Relaxed point defects in Nb3Ni2Si (Cmcm)

Each is one defect in a periodic cell, named by the atoms that it adds and removes. Nearby atoms may have rearranged, and its site needn't be the most stable one. Unless it was free, the lattice is the bulk crystal's, which may come from another functional.

One Nb vacancy (Nb29Ni20Si10), relaxed in r2SCAN:
59
Lattice="0 -9.52 0 -8.4814 4.76 0 0 0 -11.0176" pbc="T T T"
Nb 0 -1.484 -10.408
Nb -1.679 -6.181 -10.197
Nb -6.802 -1.421 -10.197
Ni -3.285 -4.023 -10.072
Ni 0 -4.019 -10.103
Ni -5.196 0.737 -10.072
Ni -1.404 -8.699 -10.042
Ni -7.077 -3.939 -10.042
Nb -5.168 -6.105 -9.897
Nb -3.313 -1.345 -9.897
Si 0 -5.454 -8.263
Si -3.284 -5.418 -8.263
Si -7.066 -5.322 -8.263
Nb -5.085 -3.337 -8.263
Nb -1.64 -3.201 -8.263
Si -5.197 -0.658 -8.263
Si -1.415 -0.562 -8.263
Nb -3.397 1.423 -8.263
Nb -6.842 1.559 -8.263
Nb -5.168 -6.105 -6.629
Nb -3.313 -1.345 -6.629
Ni -1.404 -8.699 -6.485
Ni -3.285 -4.023 -6.454
Ni -7.077 -3.939 -6.485
Ni -5.196 0.737 -6.454
Ni 0 -4.019 -6.423
Nb -1.679 -6.181 -6.33
Nb -6.802 -1.421 -6.33
Nb 0 -1.484 -6.118
Nb -5.101 -3.309 -4.831
Nb -3.38 1.451 -4.831
Ni -6.594 -5.463 -4.604
Ni -3.624 -5.52 -4.621
Ni 0 -5.514 -4.584
Ni -4.858 -0.76 -4.621
Ni -1.888 -0.703 -4.604
Nb -1.75 -3.425 -4.503
Nb -6.731 1.335 -4.503
Nb 0 -8.144 -4.399
Nb -5.118 -6.388 -2.754
Nb -1.749 -6.221 -2.754
Si -3.528 -4.185 -2.754
Si -6.621 -4.107 -2.754
Si 0 -4.149 -2.754
Nb -3.363 -1.628 -2.754
Nb -6.732 -1.461 -2.754
Nb 0 -1.452 -2.754
Si -4.953 0.575 -2.754
Si -1.861 0.653 -2.754
Nb 0 -8.144 -1.11
Nb -1.75 -3.425 -1.006
Nb -6.731 1.335 -1.006
Ni -6.594 -5.463 -0.905
Ni -3.624 -5.52 -0.888
Ni 0 -5.514 -0.925
Ni -4.858 -0.76 -0.888
Ni -1.888 -0.703 -0.905
Nb -5.101 -3.309 -0.678
Nb -3.38 1.451 -0.678

One Ni vacancy (Nb30Ni19Si10), relaxed in r2SCAN:
59
Lattice="0 -9.52 0 -8.4814 4.76 0 0 0 -11.0176" pbc="T T T"
Nb -5.123 -6.106 -10.18
Nb -3.358 -1.346 -10.18
Ni 0 -4.052 -10.064
Ni -7.073 -4.002 -10.093
Ni -3.286 -3.993 -10.134
Ni -5.195 0.767 -10.134
Ni -1.408 0.758 -10.093
Nb -1.665 -6.164 -10.048
Nb 0 -1.545 -9.962
Nb -6.816 -1.404 -10.048
Nb -5.124 -3.227 -8.456
Nb -3.357 1.533 -8.456
Si -6.788 -5.375 -8.256
Si -3.432 -5.367 -8.314
Si -5.05 -0.607 -8.314
Si -1.693 -0.615 -8.256
Si 0 -5.384 -8.168
Nb -1.707 -3.285 -8.134
Nb -6.774 1.475 -8.134
Nb 0 -8.008 -8.015
Nb -5.095 -6.259 -6.504
Nb -3.386 -1.499 -6.504
Nb -1.798 -6.107 -6.442
Ni -6.546 -4.008 -6.42
Ni -3.683 -4.019 -6.449
Nb -6.684 -1.347 -6.442
Nb 0 -1.33 -6.373
Ni -4.798 0.741 -6.449
Ni -1.936 0.752 -6.42
Ni 0 -4.124 -6.23
Nb 0 -8.212 -4.654
Ni -6.593 -5.517 -4.591
Ni -3.543 -5.476 -4.583
Nb -1.79 -3.393 -4.641
Ni -1.888 -0.757 -4.591
Ni -4.938 -0.716 -4.583
Nb -6.692 1.367 -4.641
Nb -5.099 -3.259 -4.471
Nb -3.383 1.501 -4.471
Nb 0 -1.515 -2.974
Nb -1.671 -6.24 -2.879
Si 0 -4.146 -2.905
Nb -6.811 -1.48 -2.879
Si -6.799 -4.15 -2.753
Si -1.682 0.61 -2.753
Si -3.414 -4.142 -2.701
Si -5.068 0.618 -2.701
Nb -5.114 -6.273 -2.592
Nb -3.367 -1.513 -2.592
Nb 0 -7.97 -1.038
Ni 0 -5.448 -0.96
Nb -1.653 -3.338 -0.968
Nb -6.828 1.422 -0.968
Ni -7.071 -5.518 -0.92
Ni -3.261 -5.545 -0.914
Nb -5.134 -3.422 -0.851
Ni -5.221 -0.785 -0.914
Ni -1.411 -0.758 -0.92
Nb -3.348 1.338 -0.851

One Si vacancy (Nb30Ni20Si9), relaxed in r2SCAN:
59
Lattice="0 -9.52 0 -8.4814 4.76 0 0 0 -11.0176" pbc="T T T"
Nb 0 -1.541 -10.368
Nb -1.761 -6.14 -10.309
Nb -6.721 -1.38 -10.309
Ni -3.328 -4.02 -10.07
Ni -5.154 0.74 -10.07
Ni -1.327 -8.734 -10.038
Ni 0 -4.211 -9.956
Ni -7.155 -3.974 -10.038
Nb -5.171 -6.124 -9.898
Nb -3.31 -1.364 -9.898
Nb 0 -7.435 -8.263
Si -3.283 -5.416 -8.263
Si -7.035 -5.35 -8.263
Nb -5.159 -3.313 -8.263
Nb -1.64 -3.226 -8.263
Si -5.198 -0.656 -8.263
Si -1.446 -0.59 -8.263
Nb -3.322 1.447 -8.263
Nb -6.842 1.534 -8.263
Nb -5.171 -6.124 -6.628
Ni 0 -4.211 -6.57
Nb -3.31 -1.364 -6.628
Ni -1.327 -8.734 -6.489
Ni -7.155 -3.974 -6.489
Ni -3.328 -4.02 -6.457
Ni -5.154 0.74 -6.457
Nb -1.761 -6.14 -6.218
Nb 0 -1.541 -6.158
Nb -6.721 -1.38 -6.218
Nb -5.105 -3.328 -4.807
Nb -3.376 1.432 -4.807
Ni -6.606 -5.477 -4.609
Ni -3.645 -5.502 -4.605
Ni 0 -5.51 -4.574
Ni -4.837 -0.742 -4.605
Ni -1.875 -0.717 -4.609
Nb -1.733 -3.424 -4.53
Nb -6.748 1.336 -4.53
Nb 0 -8.139 -4.407
Nb -5.125 -6.376 -2.754
Nb -1.769 -6.227 -2.754
Si -3.505 -4.162 -2.754
Si 0 -4.159 -2.754
Si -6.645 -4.128 -2.754
Nb -3.357 -1.616 -2.754
Nb -6.712 -1.467 -2.754
Nb 0 -1.478 -2.754
Si -4.976 0.598 -2.754
Si -1.836 0.632 -2.754
Nb 0 -8.139 -1.102
Nb -1.733 -3.424 -0.979
Nb -6.748 1.336 -0.979
Ni -6.606 -5.477 -0.9
Ni -3.645 -5.502 -0.904
Ni 0 -5.51 -0.935
Ni -4.837 -0.742 -0.904
Ni -1.875 -0.717 -0.9
Nb -5.105 -3.328 -0.702
Nb -3.376 1.432 -0.702
